Relaxed structures: amorphous As31Ge20Se29S20

A learned potential made each cell by melting and quenching, and DFT then relaxed it at 0 K.

A cell of the glass, with its volume free (As30Ge19S19Se28), relaxed in r2SCAN+rVV10:
96
Lattice="13.9159 0 0 0 13.9159 0 0 0 13.9159" pbc="T T T"
Se 4.891 12.269 0.329
Ge 8.56 0.375 0.431
As 11.389 11.268 0.648
As 0.137 13.703 0.605
S 6.799 1.683 0.842
Se 12.349 4.987 0.839
Se 10.793 1.097 0.886
As 8.631 4.476 0.888
Ge 4.7 9.992 0.906
Se 6.937 9.07 1.089
As 6.283 5.277 1.238
Ge 10.341 6.227 1.161
Se 2.872 6.258 1.634
S 8.321 12.495 1.751
Ge 6.105 12.659 2.334
As 13.841 9.553 2.388
As 6.779 7.274 2.657
As 12.673 11.714 2.723
Se 4.334 2.364 2.926
Se 0.289 2.653 2.953
S 8.574 3.607 2.974
As 6.414 1.123 3.059
Ge 12.693 4.503 3.138
As 3.7 9.795 3.128
S 10.3 7.251 3.156
Ge 4.373 7.417 3.159
Ge 12.409 7.976 3.618
S 2.695 13.048 3.923
As 5.841 10.773 3.981
S 13.776 6.206 4.096
As 10.625 11.396 4.083
As 11.072 3.249 4.542
As 10.844 13.885 4.555
Ge 3.45 1.088 4.7
As 9.15 4.72 4.934
Se 3.885 6.104 5.09
Ge 13.856 1.876 5.195
Ge 4.328 12.175 5.269
S 12.971 13.747 5.42
As 6.149 5.86 5.934
Se 5.324 0.313 5.951
S 7.962 3.049 6.008
As 11.981 8.45 6.004
S 7.091 7.901 6.208
Se 2.016 2.063 6.306
Se 11.326 10.736 6.288
As 0.536 8.554 6.45
Se 12.535 3.395 6.458
Se 9.466 13.459 6.489
As 0.714 10.975 6.773
S 3.747 8.832 7.05
Ge 3.158 10.99 7.041
Ge 8.852 1.588 7.494
S 6.485 11.091 7.622
Ge 5.857 8.957 7.76
As 5.582 5.553 8.406
Se 11.444 5.793 8.421
Se 4.308 3.421 8.539
Se 6.927 0.879 8.716
Se 7.872 4.899 8.705
Ge 0.029 8.115 8.823
S 3.234 12.051 9.044
Ge 1.174 11.122 9.203
S 10.064 2.174 9.317
As 13.615 5.748 9.388
Se 11.968 9.353 9.423
As 2.185 3.594 9.542
As 10.223 7.728 9.489
Se 9.272 11.616 9.465
As 0.91 0.45 9.69
As 6.85 11.852 9.733
Se 6.013 8.058 9.953
S 1.488 9.137 10.173
S 13.656 12.467 10.253
Ge 8.282 1.532 10.571
Se 13.382 1.961 10.934
As 7.912 5.213 11.119
As 9.217 9.869 11.072
S 2.516 0.428 11.323
As 6.807 9.895 11.336
Ge 10.944 6.655 11.573
S 10.01 4.616 11.693
S 2.676 6.091 11.664
Se 13.255 6.195 11.734
Se 7.002 3.105 11.812
As 3.279 3.909 11.762
Se 8.571 13.569 12.053
Ge 0.965 1.313 12.702
Se 3.451 9.212 12.981
S 5.869 6.291 13.194
As 11.884 13.381 13.334
Ge 3.729 6.916 13.446
Se 10.264 7.961 13.453
Se 1.836 3.272 13.651
Se 1.147 11.66 13.725
As 13.365 9.926 13.84

A cell of the glass, with its volume free (As30Ge20S20Se28), relaxed in r2SCAN+rVV10:
98
Lattice="13.9241 0 0 0 13.9241 0 0 0 13.9241" pbc="T T T"
Ge 8.586 6.93 0.006
Ge 9.691 0.172 0.412
As 6.777 8.588 0.572
Ge 3.831 9.037 0.808
Se 13.402 6.724 1.259
Se 4.677 11.262 1.343
Ge 13.427 0.002 1.428
As 13.175 9.126 1.375
Se 8.669 2.143 1.679
S 2.348 3.017 1.837
Se 8.281 12.459 1.787
As 4.499 6.334 1.876
S 12.208 12.117 1.925
Se 9.292 5.813 1.978
Se 5.01 0.539 2.206
Se 12.518 2.029 2.238
Se 5.896 4.34 2.153
As 1.583 9.583 2.19
Se 1.713 13.498 2.186
Ge 7.363 0.509 2.698
Ge 4.344 2.705 2.791
S 6.992 8.787 2.834
As 2.373 6.002 3.185
Ge 8.815 7.623 3.393
Se 10.604 9.195 3.368
As 1.164 11.637 3.57
As 1.854 8.211 4.256
Ge 11.693 1.373 4.355
As 3.458 11.722 4.496
S 10.281 13.589 4.51
As 3.992 9.326 4.842
Se 10.59 3.39 4.933
Se 6.937 0.571 5.041
S 3.843 2.801 4.971
Se 12.727 6.188 5.02
Ge 3.452 5.005 5.157
S 8.656 6.705 5.415
As 10.151 10.307 5.434
S 13.227 0.814 5.855
As 0.345 2.839 5.925
Se 5.332 6.2 5.932
Se 12.509 10.047 6.016
As 9.039 0.611 6.223
As 12.168 4.299 6.5
As 2.75 10.586 6.56
S 1.834 5.338 6.705
Ge 12.669 7.693 6.816
Ge 9.363 8.324 6.791
S 8.379 12.696 7.407
Se 4.644 11.32 7.845
S 1.093 2.218 8.006
Ge 5.671 5.207 8.092
Se 0.685 7.845 8.102
S 4.512 3.26 8.238
S 10.915 7.431 8.159
Se 7.522 8.86 8.171
As 12.785 11.409 8.151
As 3.551 13.381 8.333
Ge 2.418 3.966 8.363
As 8.071 4.731 8.552
Ge 9.566 12.948 9.295
Se 10.937 0.876 9.499
Se 10.922 10.962 9.548
Se 7.447 2.67 9.605
As 13.8 9.574 9.588
S 1.983 10.39 9.672
Se 12.543 3.567 9.817
As 1.525 12.574 9.78
Se 5.134 6.626 9.924
As 5.125 0.034 10.191
S 2.208 5.066 10.286
Ge 7.464 6.249 10.439
As 8.578 8.475 10.351
Ge 9.429 2.197 10.913
Ge 10.506 4.52 11.011
As 3.262 1.368 11.131
Ge 0.165 4.67 11.109
S 8.215 12.683 11.054
As 4.65 11.771 11.373
S 13.362 6.759 11.52
S 6.815 9.27 11.541
As 2.578 12.931 12.006
As 8.083 0.656 12.356
Se 7.596 5.206 12.604
Se 4.585 2.438 12.731
S 2.909 9.505 12.68
Se 0.59 3.315 13.032
As 13.389 10.062 12.95
Se 13.142 13.858 12.984
S 10.411 7.983 13.06
As 7.794 10.478 13.241
S 11.228 4.34 13.261
Ge 12.027 6.383 13.283
As 5.959 12.212 13.482
Se 3.471 6.032 13.628
As 1.637 11.097 13.597
As 11.763 11.933 13.592
Ge 2.818 3.756 13.701

A cell of the glass, with its volume free (As32Ge20S20Se30), relaxed in r2SCAN+rVV10:
102
Lattice="14.0538 0 0 0 14.0538 0 0 0 14.0538" pbc="T T T"
Ge 2.078 9.46 0.028
Se 13.839 9.975 0.099
S 2.95 11.495 0.124
S 7.242 3.824 0.214
Ge 7.63 6.035 0.205
S 10.774 2.841 0.532
Se 11.625 13.514 0.476
S 9.818 6.347 0.573
As 7.563 10.036 0.578
Ge 0.756 12.155 0.635
As 2.861 6.111 0.893
As 13.835 4.408 1.351
Se 7.655 0.652 1.589
As 5.367 1.312 1.605
Ge 11.981 1.403 1.81
Ge 10.347 4.575 1.871
Se 2.508 8.229 2.012
As 0.241 2.052 2.057
Se 6.389 6.581 2.183
Ge 6.931 4.263 2.403
S 1.747 4.829 2.385
Se 11.413 9.176 2.499
Se 0.698 12.906 2.78
As 4.117 13.411 2.809
Se 12.288 5.135 3.096
S 5.798 12.014 3.281
Se 5.219 2.973 3.37
As 13.548 9.848 3.373
S 8.881 4.056 3.479
Se 9.476 11.954 3.47
Ge 7.581 13.362 3.526
S 10.9 1.265 3.811
As 10.583 8.071 4.481
As 4.623 8.657 4.582
As 8.178 8.92 4.603
S 3.621 0.331 4.81
Se 13.859 7.876 4.788
Se 2.773 10.229 4.874
Se 3.609 6.49 5.012
As 12.554 11.428 5.043
S 7.417 0.647 5.329
S 0.253 0.346 5.471
Ge 12.279 1.218 5.548
As 8.972 11.031 5.647
S 13.056 3.292 6.126
S 7.455 5.757 6.08
Ge 5.372 0.318 6.198
As 11.077 9.835 6.178
As 1.386 8.789 6.265
Ge 0.988 2.16 6.759
As 7.863 7.788 6.817
As 0.098 10.907 6.846
S 0.952 5.566 6.89
As 5.413 8.482 6.937
S 10.94 0.244 7.049
Se 6.084 12.222 7.121
As 4.299 6.255 7.328
Se 11.654 6.563 7.326
As 2.095 12.344 7.273
As 4.927 2.336 7.53
Ge 8.937 4.399 7.495
Ge 13.151 4.804 8.2
Ge 4.94 10.536 8.305
As 2.036 6.622 8.54
Ge 7.169 2.718 8.577
S 2.759 10.682 8.734
Ge 11.726 1.029 8.993
S 13.986 1.268 9.017
As 12.838 11.516 8.958
Se 7.904 0.487 9.161
Ge 0.693 13.159 9.189
As 3.449 1.439 9.29
Ge 10.555 6.958 9.363
Se 8.546 5.795 9.55
Se 10.112 9.316 9.513
Se 2.307 4.467 9.679
Se 10.704 2.968 9.836
Se 6.37 9.884 10.102
As 4.26 13.338 10.351
S 11.007 13.688 10.573
Se 6.516 3.646 10.715
Se 13.758 10.2 10.677
As 9.314 1.187 10.956
Ge 11.696 9.102 11.248
Se 1.946 13.105 11.208
Ge 4.648 2.353 11.257
Se 11.993 6.735 11.277
Ge 1.836 4.464 12.011
As 5.02 10.511 12.002
S 5.091 0.322 12.161
Se 2.57 8.107 12.179
Se 14.041 2.965 12.29
Se 6.886 7.179 12.334
As 8.696 10.143 12.425
Se 8.406 12.554 12.532
Se 3.749 3.602 13.095
S 10.847 10.008 13.106
As 13.583 13.617 13.126
As 1.078 6.466 13.215
As 5.646 8.729 13.712
As 6.376 12.007 13.651
As 1.014 1.421 13.839

A cell of the glass, with its volume free (As30Ge20S20Se28), relaxed in r2SCAN+rVV10:
98
Lattice="13.9808 0 0 0 13.9808 0 0 0 13.9808" pbc="T T T"
Ge 1.455 11.423 0.237
Ge 6.289 5.487 0.411
As 11.851 13.318 0.717
As 13.759 3.705 0.759
S 11.298 9.37 0.922
Se 1.369 7.391 1
S 3.153 12.94 1.145
S 7.434 3.692 1.223
Se 4.088 5.367 1.2
S 6.772 0.225 1.349
Se 7.758 7.105 1.342
Se 5.448 9.995 1.406
Ge 5.582 2.189 1.835
Ge 12.236 11.157 1.926
Se 0.576 10.566 2.23
Se 10.219 0.345 2.343
Se 10.576 4.684 2.457
As 4.216 11.579 2.739
As 8.281 5.335 2.909
S 0.026 13.976 3.043
Ge 6.249 13.018 3.132
Se 13.274 7.121 3.421
S 7.875 11.526 3.602
Se 1.257 3.114 3.856
Ge 9.764 12.72 3.97
As 13.183 1.849 4.06
Se 11.42 11.011 4.138
As 6.549 2.308 4.201
Ge 11.384 6.002 4.264
As 1.727 13.347 4.367
Se 4.734 3.837 4.682
Se 9.566 7.522 4.711
S 5.726 0.313 4.907
Se 1.672 9.579 5.151
As 2.17 1.61 5.475
Ge 0.442 7.596 5.497
Se 9.831 0.162 5.905
S 11.792 4.602 5.941
S 5.497 7.234 5.938
S 1.705 5.924 6.154
As 0.123 12.879 6.206
S 7.977 4.569 6.285
Ge 5.78 5.054 6.391
As 13.875 1.363 6.453
Ge 8.721 6.633 6.777
As 7.43 10.187 6.807
Se 12.696 8.21 6.976
Se 9.901 10.356 6.981
S 4.367 10.775 6.958
Ge 2.238 10.094 7.411
As 6.836 7.896 7.645
As 3.906 12.946 7.649
Ge 12.214 6.011 7.654
Ge 9.778 12.624 7.737
Se 6.681 1.81 8.239
As 1.518 12.364 8.19
S 2.836 1.766 8.533
S 4.906 4.99 8.498
Ge 1.958 6.098 8.464
Se 10.195 2.622 8.561
Se 10.117 6.508 8.696
S 7.864 12.84 8.894
Ge 4.744 2.817 9.098
Se 1.922 8.532 9.125
Se 13.673 5.095 9.2
As 7.598 10.612 9.209
Se 11.595 13.064 9.237
As 8.106 3.521 9.267
As 5.218 10.474 9.909
As 4.938 12.948 9.981
Ge 10.903 1.139 10.294
Ge 2.619 1.387 10.781
As 12.339 8.031 10.944
As 8.038 6.431 11.114
S 4.438 2.654 11.311
Se 10.07 8.907 11.28
As 2.81 12.945 11.308
As 0.743 2.801 11.514
As 7.89 2.794 11.631
As 11.481 4.712 11.64
S 9.147 0.994 11.757
S 13.254 9.931 11.811
As 12.788 1.3 11.94
Se 2.079 5.833 11.948
S 6.249 10.027 11.939
Se 5.947 5.723 12.028
As 9.177 4.825 12.461
S 2.662 10.047 12.881
Ge 11.28 10.241 12.853
As 12.05 6.673 13.01
Se 10.333 12.373 13.04
Se 0.107 12.782 13.009
As 4.475 13.285 13.202
Ge 4.736 10.827 13.302
As 11.761 2.974 13.425
Ge 0.295 5.836 13.536
As 3.332 7.092 13.637
Se 1.457 2.334 13.76

A cell of the glass, with its volume free (As32Ge20S20Se30), relaxed in r2SCAN+rVV10:
102
Lattice="14.2568 0 0 0 14.2568 0 0 0 14.2568" pbc="T T T"
Se 5.278 5.115 0.045
Ge 11.921 3.373 0.35
Ge 2.947 5.254 0.432
As 6.147 7.352 0.381
Ge 0.446 8.8 0.366
Se 1.855 3.153 0.558
Se 3.553 0.101 0.84
Se 5.143 10.738 0.778
Se 1.383 11.285 0.857
Se 10.111 11.81 0.939
As 13.787 12.873 0.914
Ge 5.828 0.602 1.444
S 12.988 9.166 1.893
Ge 12.215 11.257 1.978
Se 5.786 2.819 2.343
Se 10.035 5.792 2.252
Ge 3.718 8.149 2.312
S 12.372 2.83 2.439
Se 2.289 6.235 2.499
Se 6.005 7.684 2.786
S 6.389 13.803 3.334
Ge 10.642 3.876 3.45
Se 2.602 9.689 3.687
As 4.147 11.626 3.748
S 9.176 2.25 3.86
Ge 11.604 6.881 3.937
Se 12.89 13.579 4.012
As 11.341 11.751 4.242
Ge 5.621 1.465 4.295
Se 3.238 1.638 4.475
Se 5.992 10.71 5.048
Se 9.57 8.101 5.158
Se 11.575 4.784 5.409
Se 0.387 7.298 5.378
S 7.625 4.998 5.522
S 12.575 10.277 5.475
As 0.855 3.702 5.728
Se 1.222 11.722 5.744
As 8.545 2.998 5.918
As 3.408 12.671 5.941
S 12.911 0.282 5.988
S 6.735 1.645 6.205
As 2.158 5.802 6.183
As 2.585 2.173 6.739
Ge 9.383 6.033 6.716
As 3.36 8.9 6.704
Ge 10.955 9.316 6.71
As 4.739 10.899 7.102
Ge 14.156 13.079 7.179
S 4.063 3.761 7.39
As 7.766 9.188 7.614
S 14.021 4.093 7.671
Ge 0.158 7.818 7.714
S 9.516 10.727 7.653
Se 4.823 7.359 7.798
As 11.44 2.453 8.112
Se 12.062 7.89 8.277
As 1.174 5.677 8.534
As 1.757 9.719 8.46
Se 12.854 11.649 8.575
Se 0.848 0.236 8.833
Se 8.524 7.406 8.845
S 10.363 4.303 8.938
S 10.23 0.677 8.959
Se 4.578 0.401 9.118
Ge 4.768 2.78 9.284
Se 7.067 3.388 9.39
As 6.627 10.206 9.834
Ge 4.884 8.41 9.926
Ge 13.401 13.384 10.084
As 12.798 2.514 10.223
As 6.664 0.067 10.306
S 2.69 8.889 10.341
As 11.51 0.498 10.799
Ge 3.289 5.848 10.86
As 10.277 10.107 11.039
As 10.992 3.989 11.081
Se 3.643 3.348 11.267
Ge 5.95 12.174 11.335
S 5.383 6.9 11.45
As 9.431 12.4 11.588
As 8.013 9.256 11.684
As 7.167 3.465 11.807
Ge 12.499 6.258 11.807
Se 3.584 12.157 11.76
S 0.179 12.88 11.982
As 9.393 2.332 12.083
As 5.89 1.336 12.341
S 10.445 6.99 12.437
Se 13.44 8.78 12.354
S 2.033 6.267 12.916
As 0.409 3.8 13.013
As 7.621 11.412 12.981
As 12.74 11.948 13.149
As 11.155 9.041 13.151
S 13.156 1.998 13.359
As 10.748 13.427 13.447
Se 7.43 0.328 13.989
S 13.17 5.253 14.085
Ge 3.501 12.2 14.113
Se 9.603 3.482 14.218
As 4.07 8.714 14.181

A cell of the glass, with its volume free (As30Ge20S20Se28), relaxed in r2SCAN+rVV10:
98
Lattice="14.0349 0 0 0 14.0349 0 0 0 14.0349" pbc="T T T"
Ge 7.77 10.093 0.034
As 0.108 1.384 0.082
As 10.461 11.98 0.213
As 1.859 4.634 0.305
As 12.614 7.088 0.44
Ge 4.604 11.241 0.649
As 11.848 4.738 0.672
Ge 2.652 12.811 0.676
As 10.246 7.631 0.948
Se 6.928 8.068 0.945
As 4.227 5.395 0.958
As 3.848 8.916 1.006
As 6.762 1.983 1.132
As 6.602 4.483 1.238
As 1.457 9.639 1.282
Se 12.228 10.792 1.347
Se 9.194 1.883 1.383
Se 3.327 0.879 1.578
Se 8.831 11.17 1.948
As 10.188 5.583 2.411
S 5.701 12.132 2.4
Se 1.397 3.785 2.525
Se 1.656 11.709 2.574
Ge 13.072 4.218 2.744
As 10.752 9.411 2.671
As 12.916 7.781 2.764
Se 1.281 8.022 3.026
Ge 7.155 9.086 3.213
S 6.392 1.636 3.349
S 12.358 2.21 3.57
Ge 8.597 1.645 3.665
Se 4.763 8.986 3.969
As 12.015 5.977 4.126
As 4.583 11.372 4.207
Se 7.871 6.998 4.301
Se 9.336 13.591 4.531
S 9.145 3.284 5.052
Ge 11.179 2.428 5.486
Se 1.419 5.836 5.559
S 12.624 13.185 5.629
Se 4.356 0.356 5.698
S 8.234 10.403 5.843
As 6.401 11.684 5.972
S 1.201 2.246 6.108
Se 0.36 9.487 6.068
Ge 7.774 8.235 6.325
As 10.748 0.169 6.395
S 11.981 3.949 6.918
Se 1.655 12.46 6.954
Ge 2.447 0.652 7.097
As 6.214 0.941 7.054
Ge 2.003 4.099 7.091
As 4.645 10.371 7.125
Se 4.352 4.37 7.228
Ge 0.732 7.444 7.158
S 9.599 7.403 7.336
As 5.518 8.058 7.272
As 12.648 10.229 7.608
As 13.408 12.631 7.683
S 12.805 6.772 7.985
Ge 4.89 2.423 8.474
S 2.304 7.785 8.723
S 8.505 12.756 8.75
S 13.13 1.46 8.851
Ge 6.334 13.3 8.874
S 3.078 1.27 9.131
As 11.82 3.278 9.083
S 0.986 4.257 9.063
Se 9.55 2.348 9.222
Se 4.86 11.491 9.291
Ge 9.006 7.543 9.485
As 5.889 8.182 9.693
S 13.339 9.864 9.748
As 7.12 6.019 9.853
Ge 12.73 7.717 9.985
Se 7.858 9.564 9.967
Ge 1.806 6.081 10.077
Ge 9.429 0.155 10.197
Se 6.109 2.857 10.469
Se 11.295 12.826 10.642
Ge 12.979 0.446 10.85
S 10.754 7.093 10.843
Ge 6.247 0.545 10.994
Se 3.684 5.063 11.061
Se 0.974 13.333 11.119
Se 0.136 6.731 11.615
S 8.203 0.311 12.074
Se 4.317 13.969 12.215
As 7.139 6.622 12.275
S 12.475 1.746 12.599
As 1.721 2.679 12.745
Se 3.474 8.483 12.659
Se 9.681 10.3 12.684
Ge 4.667 6.432 12.779
S 6.205 11.36 13.108
Se 7.788 4.496 13.178
As 3.949 1.94 13.518
As 0.49 13.032 13.469
